Relaxed structures from a DFT study of these cases:
- an O vacancy with added 2 H near the interface of amorphous SiO2 on amorphous InGaZnO4 (model 2)
- an O vacancy near the interface of amorphous SiO2 on amorphous InGaZnO4 (model 2)

They can include metastable forms and reference structures, such as a clean host or a free molecule. Learned potentials proposed many of the starting structures, and made any amorphous part.

A periodic cell (Ga20H2In20O149Si35Zn20, charge +1, net moment 1 μB), relaxed in r2SCAN:
246
Lattice="11 0 0 0 11 0 0 0 26.7144" pbc="T T T"
In 8.343 5.757 0.064
In 0.001 9.051 0.138
Zn 9.004 1.194 0.241
O 6.967 1.454 0.163
O 3.54 9.086 0.193
O 7.228 3.942 0.55
Zn 10.713 3.556 0.618
O 6.669 6.89 0.754
O 6.788 9.477 0.941
Zn 5.879 0.159 0.953
O 9.707 10.588 1.047
Ga 2.553 10.547 1.137
Zn 2.677 7.59 1.268
O 9.756 7.883 1.399
Zn 2.351 2.572 1.713
O 3.943 6.235 1.691
O 4.236 0.082 1.818
O 9.541 2.434 1.802
O 1.448 9.211 1.848
O 1.013 4.095 2.021
O 9.059 5.348 2.079
O 1.63 0.874 2.205
In 8.458 9.243 2.315
Zn 10.577 0.768 2.449
Zn 10.7 6.548 2.361
In 7.885 3.442 2.589
In 5.703 6.648 2.599
O 1.48 6.848 2.945
O 3.492 3.316 3.009
In 2.813 5.247 3.179
O 6.606 2.011 3.398
O 7.452 7.636 3.465
Ga 4.58 10.251 3.461
O 6.745 5.062 3.634
O 8.96 10.867 3.567
Ga 1.608 8.593 3.652
O 3.524 8.762 3.716
In 0.053 3.611 3.79
Ga 8.482 5.988 3.826
O 6.389 10.179 3.752
Zn 4.807 2.389 4.008
Zn 1.928 0.865 4.291
O 0.14 1.639 4.27
O 9.137 4.054 4.395
O 4.424 6.242 4.41
O 10.058 6.723 4.426
O 3.882 0.607 4.506
Ga 7.325 0.672 4.467
O 0.866 10.018 4.631
O 1.53 4.649 5.07
Zn 6.89 8.654 5.127
Zn 10.094 0.049 5.152
Ga 5.724 5.126 5.314
Ga 3.712 7.705 5.443
O 1.784 7.783 5.536
O 4.575 3.622 5.61
O 8.671 1.294 5.678
O 5.043 8.994 5.956
Ga 2.758 3.62 6.104
In 0.234 6.317 6.117
O 6.636 6.711 6.107
O 8.347 9.544 6.064
O 6.225 0.936 6.206
O 2.333 1.804 6.215
In 9.052 3.261 6.406
O 7.05 4.202 6.369
In 4.339 0.025 6.501
Ga 1.086 9.457 6.468
O 10.971 10.968 6.912
O 3.967 6.658 7.008
O 9.543 5.304 7.099
Zn 6.137 2.686 7.22
O 2.689 9.879 7.242
Zn 7.877 0.366 7.324
Ga 7.733 5.777 7.293
Ga 0.89 1.484 7.375
O 10.888 3.013 7.411
O 10.866 8.307 7.432
Zn 5.565 7.708 7.486
Ga 9.042 8.807 7.567
O 2.784 4.09 7.873
O 8.016 2.262 8.092
O 1.069 6.081 8.155
Ga 2.962 5.938 8.338
O 8.18 7.38 8.336
O 4.449 0.584 8.548
Zn 0.098 4.453 8.709
Zn 3.361 2.481 8.822
O 8.369 10.098 8.766
O 1.701 1.399 9.025
O 5.382 3.034 8.95
O 7.182 5.202 9.025
O 5.414 8.716 9.03
Ga 0.663 7.791 9.209
In 3.536 9.683 9.152
O 2.573 7.727 9.531
Ga 8.609 2.658 9.782
O 4.15 5.725 9.775
Ga 8.717 6.12 9.774
Ga 5.638 4.621 9.865
O 0.505 9.543 10.011
Zn 9.829 10.535 10.018
O 9.984 1.472 10.075
O 9.496 4.34 10.097
O 10.324 7.027 10.187
In 7.024 8.873 10.296
In 5.258 1.269 10.419
Ga 0.714 1.953 10.454
O 1.081 3.792 10.699
O 3.692 2.605 10.794
O 7.342 2.062 11.027
O 3.514 10.582 11.027
Ga 3.716 7.056 11.111
O 7.89 7.057 11.143
O 6.089 10.551 11.302
O 8.734 9.682 11.491
Ga 2.761 3.912 11.596
O 5.841 4.696 11.692
In 1.59 10.074 11.711
Zn 10.619 4.635 11.822
O 5.333 7.824 11.828
O 0.919 1.055 12.02
O 2.988 5.669 12.207
In 9.684 7.891 12.202
O 2.752 8.256 12.266
In 7.619 0.328 12.427
Zn 6.851 3.311 12.56
In 6.703 6.337 12.728
In 4.431 9.62 12.739
O 10.838 6.255 12.766
Zn 1.494 7.035 13.175
O 8.055 4.618 13.329
O 0.341 9.003 13.277
O 6.114 1.779 13.392
O 10.336 3.321 13.371
O 2.609 3.383 13.355
In 0.985 2.037 13.818
O 8.208 7.51 13.774
O 2.438 10.507 13.751
O 8.936 0.6 13.867
In 3.476 5.032 14.238
O 5.624 10.443 14.201
Si 9.22 4.062 14.346
O 5.308 6.158 14.375
Si 1.16 9.829 14.455
Si 5.614 0.98 14.728
O 0.164 0.022 14.966
H 9.874 5.113 15.111
O 2.214 6.485 15.067
O 4.156 1.487 15.246
Si 9.526 10.886 15.157
Si 8.259 7.967 15.322
O 8.5 3.054 15.399
O 9.058 9.363 15.382
O 4.105 8.174 15.628
O 1.638 2.456 15.662
Si 5.363 7.151 15.693
O 1.517 8.908 15.72
O 6.699 8.019 15.801
O 6.645 1.256 15.957
Si 2.579 7.746 16.048
Si 3.149 2.381 16.123
O 3.877 3.947 16.134
O 8.993 6.957 16.343
Si 8.063 1.889 16.431
O 9.177 0.721 16.483
O 5.168 6.127 16.932
Si 4.662 4.675 17.422
O 2.56 7.529 17.636
O 3.111 1.968 17.668
O 8.037 2.446 17.945
O 5.873 3.761 17.899
Si 8.812 6.532 17.902
O 8.102 5.087 17.988
O 0.72 0.843 18.491
Si 7.367 3.773 18.547
O 3.637 4.85 18.631
O 10.281 6.425 18.563
H 7.984 7.527 18.599
Si 2.011 1.817 18.837
Si 2.644 7.951 19.2
O 1.43 3.242 19.334
O 3.016 9.502 19.445
O 9.887 9.804 19.442
Si 10.862 0.11 19.672
O 1.246 7.558 19.877
O 2.918 1.117 19.99
Si 10.923 6.665 20.025
O 3.762 7.083 19.961
Si 3.878 5.488 20.112
O 7.369 3.727 20.163
O 9.934 1.207 20.451
Si 2.594 10.634 20.538
O 5.362 5.263 20.629
Si 1.359 4.045 20.74
O 0.23 5.212 20.688
O 0.999 10.556 20.697
O 9.911 7.57 20.912
Si 9.386 9.092 20.857
O 2.773 4.788 21.053
O 7.784 9.121 21.157
Si 6.521 4.428 21.359
Si 9.403 0.726 21.916
O 1.111 2.913 21.868
O 9.884 10.143 22.038
O 3.247 10.467 21.977
O 7.784 0.63 22.052
O 7.406 5.452 22.215
O 5.808 3.312 22.277
O 5.693 9.922 22.444
Si 7.279 10.094 22.38
O 10.042 1.709 23.02
Si 4.4 10.645 23.065
Si 0.513 2.356 23.247
O 4.817 1.159 23.408
O 9.644 5.03 23.434
O 8.759 7.431 23.44
Si 8.255 5.882 23.522
Si 5.263 2.681 23.635
O 7.867 9.796 23.873
O 1.385 1.255 24.079
O 3.917 3.419 24.22
O 0.547 3.566 24.305
O 0.936 6.095 24.321
O 3.865 9.966 24.425
Si 10.795 4.962 24.535
Si 8.869 8.668 24.475
O 6.425 2.839 24.768
O 7.511 5.595 24.9
O 3.226 7.388 24.857
O 10.317 9.151 24.925
Si 2.054 6.427 25.439
Si 4.005 8.704 25.409
O 5.592 8.373 25.473
Si 1.196 1.296 25.698
Si 3.441 3.568 25.752
O 8.172 8.131 25.875
O 2.73 5.002 25.965
O 10.224 4.968 26.078
O 10.77 1.861 26.223
O 2.365 2.397 26.303
O 1.52 10.842 26.319
Si 6.341 2.914 26.384
O 1.302 7.192 26.649
Si 6.726 8.248 26.584
O 4.742 3.204 26.701

A periodic cell (Ga20H2In20O149Si35Zn20, charge +2), relaxed in r2SCAN:
246
Lattice="11 0 0 0 11 0 0 0 26.7144" pbc="T T T"
In 8.337 5.751 0.043
In 0.021 9.06 0.132
Zn 9.015 1.201 0.229
O 6.982 1.459 0.171
O 3.554 9.073 0.205
Zn 10.72 3.562 0.608
O 7.233 3.945 0.55
O 6.673 6.891 0.757
Zn 5.886 0.162 0.944
O 6.8 9.482 0.94
Ga 2.573 10.545 1.135
O 9.736 10.605 1.062
Zn 2.678 7.595 1.275
O 9.774 7.917 1.415
Zn 2.344 2.562 1.701
O 3.936 6.231 1.689
O 4.247 0.084 1.823
O 9.552 2.441 1.811
O 1.466 9.213 1.852
O 1.022 4.09 2.019
O 9.072 5.365 2.067
O 1.633 0.863 2.225
In 8.448 9.245 2.325
Zn 10.703 6.558 2.354
Zn 10.549 0.758 2.479
In 7.88 3.444 2.582
In 5.702 6.644 2.594
O 1.487 6.856 2.93
O 3.483 3.296 3.005
In 2.808 5.235 3.17
O 6.606 2.013 3.399
O 7.451 7.633 3.465
Ga 4.593 10.246 3.463
O 6.748 5.061 3.625
O 8.973 10.864 3.559
Ga 1.624 8.598 3.661
O 3.543 8.751 3.709
In 0.044 3.606 3.779
Ga 8.486 5.99 3.817
O 6.403 10.182 3.763
Zn 4.802 2.372 4.004
O 0.126 1.62 4.243
Zn 1.927 0.861 4.313
O 9.133 4.059 4.386
O 4.423 6.226 4.404
O 10.067 6.724 4.417
O 3.882 0.593 4.515
Ga 7.333 0.685 4.473
O 0.89 10.02 4.641
O 1.527 4.649 5.051
Zn 6.905 8.649 5.131
Zn 10.066 -0.001 5.185
Ga 5.727 5.12 5.306
Ga 3.721 7.69 5.438
O 1.794 7.776 5.532
O 4.573 3.611 5.6
O 8.669 1.301 5.684
O 5.054 8.979 5.951
O 8.39 9.535 6.041
Ga 2.755 3.621 6.084
In 0.234 6.32 6.115
O 6.641 6.713 6.102
O 6.223 0.933 6.212
O 2.291 1.813 6.173
In 9.039 3.261 6.399
O 7.044 4.205 6.369
Ga 1.101 9.455 6.475
In 4.364 10.995 6.507
O 10.98 10.958 6.926
O 3.972 6.645 7.007
O 9.542 5.304 7.092
Zn 6.129 2.686 7.211
O 2.704 9.874 7.246
Zn 7.885 0.388 7.332
Ga 7.735 5.782 7.29
Ga 0.876 1.491 7.369
O 10.873 3.015 7.404
O 10.878 8.302 7.434
Zn 5.565 7.697 7.487
Ga 9.056 8.812 7.567
O 2.781 4.078 7.857
O 7.992 2.277 8.102
O 1.067 6.073 8.154
Ga 2.957 5.93 8.334
O 8.195 7.383 8.337
O 4.445 0.595 8.553
Zn 0.074 4.456 8.701
Zn 3.374 2.481 8.815
O 8.37 10.105 8.753
O 5.362 3.046 8.937
O 1.712 1.42 9.009
O 7.17 5.217 9.021
O 5.418 8.729 9.015
Ga 0.666 7.791 9.214
In 3.535 9.682 9.161
O 2.572 7.728 9.529
Ga 8.6 2.656 9.791
O 4.128 5.713 9.78
Ga 8.71 6.122 9.78
Ga 5.632 4.632 9.865
O 9.99 1.479 10.049
O 0.496 9.543 10.014
Zn 9.819 10.543 10.021
O 9.485 4.341 10.097
O 10.327 7.022 10.198
In 7.016 8.874 10.296
In 5.255 1.261 10.435
Ga 0.717 1.957 10.445
O 1.08 3.794 10.693
O 3.696 2.616 10.782
O 7.329 2.053 11.025
O 3.509 10.585 11.032
Ga 3.707 7.051 11.117
O 7.886 7.063 11.144
O 6.079 10.541 11.304
O 8.724 9.69 11.486
Ga 2.757 3.922 11.592
O 5.84 4.699 11.686
In 1.583 10.074 11.713
Zn 10.61 4.611 11.819
O 5.325 7.823 11.823
O 0.916 1.056 12.008
O 2.979 5.671 12.218
In 9.672 7.91 12.207
O 2.744 8.256 12.262
In 7.586 0.315 12.457
Zn 6.847 3.311 12.556
In 6.698 6.337 12.732
O 10.852 6.259 12.723
In 4.422 9.614 12.753
Zn 1.499 7.04 13.196
O 2.619 3.37 13.344
O 8.061 4.614 13.31
O 0.34 8.988 13.281
O 6.088 1.791 13.384
O 10.345 3.323 13.364
O 2.432 10.503 13.747
In 0.989 2.027 13.815
O 8.217 7.5 13.772
O 8.941 0.611 13.855
In 3.473 5.019 14.25
O 5.642 10.455 14.186
Si 9.223 4.064 14.335
O 5.303 6.152 14.369
Si 1.156 9.825 14.458
Si 5.607 0.991 14.729
O 0.161 0.024 14.955
H 9.88 5.142 15.068
O 2.207 6.486 15.063
Si 9.521 10.892 15.149
O 4.146 1.474 15.252
Si 8.258 7.967 15.322
O 8.517 3.067 15.4
O 9.052 9.368 15.362
O 4.101 8.17 15.614
O 1.639 2.471 15.651
Si 5.36 7.147 15.688
O 1.514 8.906 15.721
O 6.695 8.018 15.784
O 6.649 1.277 15.943
Si 3.145 2.377 16.131
O 3.88 3.939 16.137
Si 2.579 7.746 16.053
O 8.994 6.961 16.342
Si 8.068 1.9 16.431
O 9.174 0.725 16.474
O 5.163 6.125 16.925
Si 4.662 4.674 17.427
O 2.566 7.531 17.637
O 3.094 1.96 17.671
O 8.042 2.451 17.943
O 5.875 3.761 17.899
Si 8.81 6.536 17.905
O 8.102 5.09 17.981
O 0.708 0.841 18.499
Si 7.37 3.777 18.548
O 3.634 4.849 18.631
O 10.278 6.43 18.565
H 7.977 7.531 18.594
Si 1.999 1.814 18.847
Si 2.643 7.952 19.206
O 1.422 3.242 19.337
O 3.018 9.502 19.452
O 9.874 9.805 19.452
Si 10.854 0.107 19.682
O 1.241 7.562 19.875
O 2.907 1.116 19.998
Si 10.92 6.668 20.028
O 3.759 7.08 19.964
Si 3.874 5.486 20.115
O 7.373 3.729 20.162
O 9.932 1.204 20.467
Si 2.588 10.631 20.546
O 5.36 5.259 20.628
Si 1.355 4.047 20.742
O 0.228 5.216 20.691
O 0.993 10.547 20.702
O 9.906 7.569 20.917
Si 9.379 9.09 20.866
O 2.771 4.784 21.056
O 7.777 9.117 21.172
Si 6.523 4.431 21.355
Si 9.401 0.722 21.93
O 1.105 2.917 21.874
O 3.237 10.469 21.989
O 7.782 0.629 22.072
O 9.878 10.137 22.052
O 7.412 5.462 22.203
O 5.817 3.316 22.282
Si 7.272 10.093 22.39
O 5.687 9.924 22.459
O 10.044 1.701 23.037
Si 4.393 10.649 23.072
Si 0.513 2.354 23.25
O 4.809 1.165 23.418
O 9.645 5.024 23.434
Si 8.259 5.882 23.51
O 8.778 7.428 23.451
Si 5.265 2.684 23.635
O 7.856 9.787 23.887
O 1.393 1.256 24.083
O 3.925 3.429 24.227
O 0.549 3.562 24.315
O 0.938 6.095 24.326
O 3.863 9.971 24.439
Si 10.799 4.96 24.532
Si 8.871 8.67 24.478
O 6.429 2.835 24.772
O 7.502 5.595 24.885
O 3.233 7.385 24.867
O 10.314 9.172 24.933
Si 2.057 6.425 25.442
Si 4.013 8.701 25.409
O 5.6 8.377 25.476
Si 1.205 1.298 25.698
Si 3.448 3.572 25.757
O 8.186 8.12 25.883
O 2.729 5.001 25.977
O 10.223 4.972 26.078
O 10.781 1.861 26.234
O 2.374 2.396 26.314
O 1.531 10.845 26.329
Si 6.345 2.914 26.384
Si 6.736 8.248 26.584
O 4.747 3.204 26.71
O 1.306 7.197 26.654

A periodic cell (Ga20H2In20O149Si35Zn20), relaxed in r2SCAN:
246
Lattice="11 0 0 0 11 0 0 0 26.7144" pbc="T T T"
In 8.348 5.803 0.078
In 10.994 9.05 0.095
O 6.97 1.473 0.166
O 3.524 9.071 0.19
Zn 9.01 1.188 0.253
O 7.228 3.969 0.545
Zn 10.704 3.561 0.627
O 6.647 6.916 0.742
O 6.796 9.507 0.918
Zn 5.898 0.201 1.024
O 9.736 10.572 0.984
Ga 2.542 10.536 1.139
Zn 2.665 7.577 1.275
O 9.739 7.847 1.334
Zn 2.346 2.561 1.738
O 3.945 6.233 1.701
O 4.225 0.071 1.825
O 9.538 2.436 1.809
O 1.44 9.195 1.847
O 1.016 4.092 2.02
O 9.058 5.355 2.081
O 1.618 0.862 2.188
In 8.485 9.253 2.274
Zn 10.702 6.571 2.363
Zn 10.562 0.742 2.456
In 7.885 3.462 2.59
In 5.705 6.663 2.606
O 3.507 3.317 3.005
O 1.485 6.841 2.954
In 2.827 5.244 3.199
O 6.597 2.013 3.356
O 7.459 7.649 3.441
Ga 4.573 10.263 3.484
O 8.946 10.852 3.517
O 6.752 5.079 3.647
Ga 1.634 8.593 3.659
O 3.547 8.751 3.707
O 6.38 10.204 3.749
In 0.061 3.599 3.79
Ga 8.491 6.01 3.829
Zn 4.815 2.388 4.035
Zn 1.933 0.843 4.282
O 0.163 1.639 4.28
Ga 7.376 0.688 4.416
O 9.153 4.095 4.39
O 4.44 6.255 4.424
O 10.069 6.754 4.426
O 3.88 0.615 4.525
O 0.924 10.019 4.643
O 1.538 4.646 5.081
Zn 6.896 8.684 5.096
Zn 10.081 0.059 5.154
Ga 5.735 5.145 5.336
Ga 3.733 7.711 5.461
O 1.817 7.773 5.545
O 8.655 1.363 5.625
O 4.572 3.648 5.6
O 5.052 9.008 5.955
O 8.396 9.539 5.988
Ga 2.773 3.619 6.121
In 0.265 6.328 6.113
O 6.675 6.751 6.119
O 6.203 0.964 6.241
O 2.365 1.802 6.242
In 9.059 3.288 6.385
O 7.046 4.237 6.397
In 4.343 0.062 6.547
Ga 1.121 9.482 6.473
O 4.02 6.641 7.03
O 10.989 10.961 6.965
O 9.563 5.355 7.117
Zn 7.898 0.432 7.258
Zn 6.166 2.696 7.283
Ga 7.746 5.804 7.31
O 2.728 9.853 7.263
Ga 0.896 1.505 7.355
O 10.901 3.043 7.406
O 10.913 8.304 7.433
Zn 5.582 7.749 7.484
Ga 9.096 8.82 7.479
O 2.785 4.068 7.897
O 8.091 2.314 8.057
O 1.15 6.108 8.165
Ga 3.05 5.889 8.368
O 8.228 7.455 8.375
O 4.433 0.594 8.639
Zn 0.198 4.46 8.709
O 8.49 10.17 8.657
Zn 3.409 2.439 8.839
O 1.639 1.423 9.034
O 5.405 3.041 8.996
O 7.226 5.252 9.049
O 5.467 8.749 9.038
Ga 0.766 7.783 9.204
In 3.559 9.702 9.19
O 2.681 7.705 9.586
Ga 8.602 2.741 9.729
Zn 10.136 10.536 9.687
Ga 8.794 6.141 9.771
Ga 5.71 4.587 9.918
O 4.186 5.658 9.855
O 0.788 9.573 9.949
O 9.529 4.368 10.112
In 7.215 8.904 10.118
O 9.885 1.457 10.221
O 10.43 7.031 10.21
Ga 0.666 2.003 10.445
In 5.193 1.235 10.681
O 1.068 3.842 10.669
O 3.616 2.609 10.801
O 7.298 2.035 10.877
Ga 3.712 7.063 11.138
O 7.965 7.097 11.135
O 3.679 10.591 11.118
O 9.065 9.669 11.22
O 6.369 10.474 11.335
Ga 2.749 3.946 11.585
O 6.075 4.615 11.742
O 5.359 7.716 11.813
In 1.716 10.135 11.801
In 8.181 0.422 11.926
Zn 10.687 4.663 11.858
O 0.885 1.052 11.956
O 2.942 5.713 12.22
In 9.744 7.929 12.17
O 2.83 8.347 12.367
Zn 6.892 3.047 12.625
In 6.747 6.336 12.705
In 4.768 9.557 12.652
O 10.833 6.278 12.869
O 5.493 1.767 13.017
O 10.325 3.2 13.241
Zn 1.5 7.141 13.223
O 2.519 3.451 13.35
O 0.332 9.026 13.312
O 8.565 5.11 13.697
O 8.153 7.681 13.702
In 1.069 1.939 13.809
Si 8.804 3.44 13.84
H 9.359 5.672 13.841
O 8.588 0.294 13.866
O 2.132 10.836 13.866
In 3.419 5.068 14.244
O 5.391 10.492 14.323
O 5.298 6.139 14.369
Si 5.36 1.092 14.502
Si 0.988 9.934 14.534
O 10.891 0.015 15.069
O 2.178 6.551 15.084
O 3.97 1.579 15.215
Si 9.274 10.77 15.197
Si 8.229 7.89 15.302
O 8.75 3.04 15.424
O 6.487 1.669 15.558
O 4.1 8.192 15.614
O 9.079 9.217 15.572
O 1.49 2.541 15.682
Si 5.326 7.137 15.684
O 1.516 8.999 15.733
O 6.687 7.959 15.814
Si 2.568 7.822 16.044
Si 3.004 2.453 16.13
O 3.733 4.017 16.165
O 8.947 6.716 16.169
Si 7.9 1.956 16.297
O 8.745 0.595 16.461
O 5.086 6.148 16.942
Si 4.527 4.725 17.447
O 2.561 7.595 17.634
O 3.014 2.012 17.67
O 7.83 2.465 17.829
Si 8.782 6.465 17.776
O 5.711 3.797 17.951
O 7.988 5.088 18.014
H 8.014 7.575 18.36
O 0.64 0.868 18.491
Si 7.227 3.773 18.527
O 10.237 6.377 18.477
O 3.514 4.928 18.662
Si 1.927 1.847 18.839
Si 2.586 7.982 19.206
O 1.347 3.269 19.341
O 9.823 9.829 19.415
O 2.961 9.529 19.47
Si 10.794 0.128 19.672
O 1.154 7.582 19.811
Si 10.845 6.665 19.95
O 2.841 1.15 19.987
O 3.669 7.116 20.026
O 7.266 3.696 20.142
Si 3.792 5.518 20.156
O 9.868 1.218 20.461
Si 2.531 10.669 20.549
Si 1.277 4.065 20.749
O 0.158 5.238 20.662
O 5.28 5.266 20.662
O 0.935 10.578 20.697
O 9.805 7.564 20.812
Si 9.305 9.096 20.811
O 2.69 4.8 21.089
O 7.707 9.136 21.121
Si 6.452 4.41 21.357
Si 9.35 0.714 21.923
O 1.018 2.924 21.865
O 9.819 10.123 22.007
O 3.193 10.526 21.985
O 7.73 0.63 22.055
O 7.369 5.405 22.214
O 5.752 3.284 22.273
O 5.635 9.925 22.435
Si 7.221 10.091 22.368
O 10.003 1.673 23.039
Si 4.351 10.65 23.076
Si 0.465 2.347 23.258
O 9.63 5.044 23.425
O 8.696 7.425 23.392
O 4.797 1.147 23.456
Si 8.223 5.868 23.514
Si 5.241 2.675 23.655
O 7.831 9.784 23.847
O 1.365 1.26 24.075
O 3.901 3.423 24.23
O 0.507 3.561 24.306
O 0.932 6.081 24.315
Si 8.841 8.652 24.439
O 3.805 9.942 24.41
Si 10.774 4.966 24.537
O 6.417 2.85 24.768
O 7.508 5.593 24.906
O 3.227 7.365 24.854
O 10.302 9.102 24.869
Si 2.047 6.415 25.439
Si 3.984 8.694 25.408
O 5.577 8.398 25.457
Si 1.194 1.294 25.702
Si 3.434 3.564 25.768
O 8.146 8.133 25.844
O 2.715 4.993 25.976
O 10.21 4.975 26.078
O 10.774 1.87 26.224
O 2.369 2.386 26.303
O 1.523 10.832 26.3
Si 6.347 2.932 26.39
O 1.297 7.191 26.639
Si 6.71 8.274 26.573
O 4.743 3.213 26.704

A periodic cell (Ga20H2In20O149Si35Zn20, charge +4), relaxed in r2SCAN:
246
Lattice="11 0 0 0 11 0 0 0 26.7144" pbc="T T T"
O 4.685 3.165 0.011
In 8.279 5.725 0.011
In 10.961 8.95 0.021
Zn 8.888 1.14 0.154
O 6.87 1.388 0.154
O 3.501 9.031 0.227
O 7.203 3.881 0.507
Zn 10.617 3.509 0.671
O 6.603 6.84 0.718
O 9.611 10.47 0.801
Zn 5.754 0.08 0.919
O 6.714 9.428 0.895
Ga 2.484 10.478 1.174
Zn 2.646 7.523 1.295
O 9.756 7.776 1.31
Zn 2.302 2.545 1.74
O 3.919 6.169 1.744
O 9.49 2.318 1.836
O 4.12 0.1 1.855
O 1.382 9.178 1.896
O 8.991 5.316 2.034
O 0.92 4.028 2.092
Zn 10.496 0.579 2.186
In 8.465 9.167 2.16
O 1.435 0.88 2.301
Zn 10.722 6.463 2.295
In 7.866 3.463 2.543
In 5.681 6.641 2.598
O 1.484 6.796 2.966
O 3.368 3.239 3.133
In 2.819 5.217 3.268
O 6.56 2.052 3.361
O 7.426 7.661 3.383
O 9.025 10.814 3.383
Ga 4.526 10.304 3.52
O 6.752 5.087 3.689
Ga 1.615 8.541 3.682
Ga 8.47 6.032 3.755
O 3.521 8.785 3.777
O 6.346 10.243 3.758
In 0.105 3.428 3.879
Zn 4.79 2.382 4.103
Zn 1.846 0.733 4.246
Ga 7.477 0.674 4.161
O 9.168 3.991 4.31
O 10.06 6.716 4.347
O 4.411 6.276 4.476
O 3.779 0.624 4.586
O 0.851 9.975 4.685
Zn 6.879 8.68 5.048
O 0.364 1.755 5.074
O 1.503 4.61 5.196
Zn 9.977 10.841 5.166
Ga 5.723 5.183 5.36
Ga 3.75 7.734 5.528
O 8.57 1.265 5.555
O 4.556 3.697 5.624
O 1.82 7.731 5.556
O 8.502 9.447 5.814
O 5.088 9.024 6.006
In 0.207 6.306 6.055
O 6.684 6.792 6.093
In 8.872 3.273 6.239
Ga 2.816 3.653 6.173
O 6.045 1.08 6.49
O 6.936 4.248 6.508
Ga 1.135 9.408 6.493
In 4.279 0.054 6.597
O 2.556 1.859 6.651
O 9.495 5.3 6.945
Ga 0.739 1.546 7.072
O 10.945 10.863 7.063
Zn 7.745 0.463 7.212
O 4.1 6.672 7.152
Ga 7.745 5.84 7.274
O 2.75 9.724 7.279
O 10.899 8.244 7.408
Ga 9.114 8.824 7.375
Zn 6.092 2.732 7.537
Zn 5.684 7.801 7.538
O 10.635 2.992 7.717
O 8.04 2.343 8.034
O 2.742 4.102 8.002
O 1.195 6.166 8.148
O 8.294 7.472 8.307
Zn 0.76 4.33 8.547
Ga 3.091 5.963 8.464
O 8.575 10.245 8.485
O 4.275 0.513 8.742
Zn 3.13 2.156 8.698
O 1.294 1.269 8.938
O 7.021 5.494 9.035
O 5.552 8.777 9.137
Ga 9.248 2.952 9.19
Ga 0.707 7.731 9.173
In 3.568 9.575 9.227
Zn 10.451 10.756 9.166
O 5.546 2.897 9.418
O 2.737 7.596 9.687
Ga 8.673 6.281 9.768
O 0.903 9.516 9.794
Ga 5.726 4.615 9.96
In 7.342 9.301 10.033
O 9.375 4.538 10.11
O 3.985 5.372 10.109
O 9.872 1.561 10.226
O 10.447 6.987 10.297
Ga 0.774 2.024 10.482
O 1.058 3.915 10.59
In 4.971 1.157 10.702
O 3.17 2.373 10.719
O 6.788 0.14 10.972
O 9.264 9.752 11.022
O 7.887 7.32 11.118
Ga 3.587 7.048 11.296
O 3.692 10.422 11.25
Ga 2.849 4.046 11.389
Zn 10.766 5.123 11.446
In 1.589 10.033 11.706
In 8.675 0.587 11.836
O 6.037 4.726 11.808
O 0.723 0.917 11.922
O 5.153 7.744 12.049
In 9.664 8.093 12.178
O 2.717 5.729 12.31
O 2.62 8.304 12.498
Zn 6.57 3.134 12.577
O 8.328 2.483 12.723
In 6.72 6.484 12.665
O 5.321 1.789 12.948
O 10.652 6.358 12.909
In 4.354 9.44 13.04
O 2.874 3.384 13.247
O 10.8 3.281 13.346
O 0.283 9.102 13.349
Zn 1.326 7.089 13.392
O 8.648 4.897 13.526
H 9.404 5.568 13.503
In 1.429 1.939 13.555
Si 9.257 3.369 13.739
O 8.726 10.756 13.716
O 8.163 7.597 13.767
O 2.179 10.86 13.855
In 3.468 5.086 14.209
O 5.451 10.522 14.312
Si 5.376 1.115 14.435
O 5.386 6.047 14.42
Si 1.01 9.966 14.546
O 2.202 6.5 15.149
Si 9.313 10.596 15.168
O 10.926 10.978 15.21
O 4.017 1.54 15.274
O 6.558 1.841 15.312
O 8.946 2.945 15.291
Si 8.271 7.813 15.347
O 4.173 8.144 15.513
O 1.557 2.421 15.649
Si 5.382 7.061 15.715
O 1.631 8.997 15.672
O 9.177 9.065 15.725
Si 2.64 7.806 16.043
O 6.768 7.827 15.952
Si 7.96 1.949 16.127
O 9.009 6.545 16.143
H 0.904 1.937 16.184
Si 3.125 2.417 16.229
O 3.676 3.994 16.198
O 8.626 0.506 16.3
O 5.039 6.124 16.979
Si 4.482 4.709 17.488
Si 9.075 5.963 17.591
O 2.664 7.624 17.628
O 2.957 1.968 17.726
O 7.868 2.49 17.654
O 5.674 3.73 17.888
O 7.928 5.047 18.083
O 0.611 0.903 18.504
Si 7.156 3.633 18.513
O 10.276 6.311 18.499
O 3.48 4.89 18.7
Si 1.907 1.827 18.956
Si 2.635 7.976 19.216
O 1.353 3.272 19.4
O 9.773 9.825 19.386
O 2.989 9.518 19.486
Si 10.753 0.111 19.674
O 1.169 7.563 19.746
Si 10.888 6.663 20.026
O 3.681 7.085 20.049
O 2.828 1.118 20.066
O 7.202 3.526 20.104
Si 3.8 5.49 20.197
O 9.844 1.206 20.469
O 5.314 5.202 20.591
O 0.91 10.521 20.647
Si 2.51 10.615 20.592
O 0.178 5.235 20.706
Si 1.295 4.05 20.832
O 9.781 7.561 20.756
Si 9.263 9.099 20.797
O 2.709 4.784 21.148
O 7.67 9.116 21.102
Si 6.429 4.307 21.34
Si 9.315 0.693 21.935
O 1.014 2.895 21.912
O 9.804 10.105 21.984
O 3.118 10.427 22.036
O 7.697 0.595 22.058
O 7.415 5.274 22.136
O 5.664 3.248 22.265
O 5.589 9.887 22.445
Si 7.175 10.055 22.368
O 9.977 1.643 23.049
Si 4.302 10.597 23.102
Si 0.44 2.302 23.299
O 8.626 7.348 23.336
O 4.716 1.111 23.424
O 9.625 4.983 23.428
Si 8.2 5.78 23.471
Si 5.158 2.63 23.653
O 7.81 9.723 23.828
O 1.323 1.202 24.118
O 3.821 3.369 24.248
O 0.893 6.035 24.34
O 0.491 3.508 24.352
Si 8.797 8.561 24.4
O 3.772 9.93 24.464
Si 10.746 4.912 24.563
O 6.339 2.788 24.759
O 7.448 5.504 24.843
O 10.279 8.969 24.804
O 3.166 7.34 24.868
O 5.523 8.328 25.435
Si 3.938 8.654 25.427
Si 2.01 6.37 25.456
Si 1.135 1.261 25.739
Si 3.378 3.525 25.79
O 8.103 8.053 25.818
O 2.675 4.957 26.011
O 10.168 4.918 26.099
O 10.706 1.821 26.255
O 2.305 2.352 26.364
Si 6.275 2.861 26.378
O 1.459 10.808 26.374
Si 6.659 8.193 26.539
O 1.27 7.143 26.672
